Relaxed crystal structures

SbTeSe4 (P2/m), relaxed in r2SCAN+rVV10:
{"group": "P2/m", "cell": {"a": 6.763, "b": 3.866, "c": 6.637, "beta": 110.94}, "sites": [["Sb", "1a", 0, 0, 0], ["Te", "1e", 0.5, 0.5, 0], ["Se", "2m", 0.2365, 0, 0.7294], ["Se", "2n", 0.2613, 0.5, 0.2702]]}

TbSbTe3 (R3m), relaxed in r2SCAN+rVV10:
{"group": "R3m", "cell": {"a": 4.315, "c": 31.094}, "sites": [["Tb", "3a", 0, 0, 0], ["Sb", "3a", 0, 0, 0.2029], ["Te", "3a", 0, 0, 0.3867], ["Te", "3a", 0, 0, 0.6039], ["Te", "3a", 0, 0, 0.8173]]}

Tl2SnSb2Te6 (P-31m), relaxed in r2SCAN+rVV10:
{"group": "P-31m", "cell": {"a": 7.335, "c": 8.215}, "sites": [["Tl", "2c", "1/3", "2/3", 0], ["Sn", "1b", 0, 0, 0.5], ["Sb", "2d", "1/3", "2/3", 0.5], ["Te", "6k", 0.3239, 0, 0.2812]]}

SbSiTe3 (R-3), relaxed in rev-vdW-DF2:
{"group": "R-3", "cell": {"a": 7.238, "c": 21.291}, "sites": [["Sb", "6c", 0, 0, 0.1664], ["Si", "6c", 0, 0, 0.4456], ["Te", "18f", -0.0005, 0.3335, 0.5929]]}

BaSbTe3 (P212121), relaxed in r2SCAN+rVV10:
{"group": "P2_12_12_1", "cell": {"a": 4.582, "b": 17.072, "c": 18.172}, "sites": [["Ba", "4a", 0.234, 0.1045, 0.4047], ["Ba", "4a", 0.2397, 0.9591, 0.1671], ["Sb", "4a", 0.219, 0.2828, 0.8007], ["Sb", "4a", 0.2245, 0.3687, 0.0287], ["Te", "4a", 0.1935, 0.7111, 0.807], ["Te", "4a", 0.2066, 0.2364, 0.5595], ["Te", "4a", 0.223, 0.8228, 0.5927], ["Te", "4a", 0.237, 0.898, 0.3682], ["Te", "4a", 0.2369, 0.4342, 0.7319], ["Te", "4a", 0.2462, 0.4741, 0.4743]]}
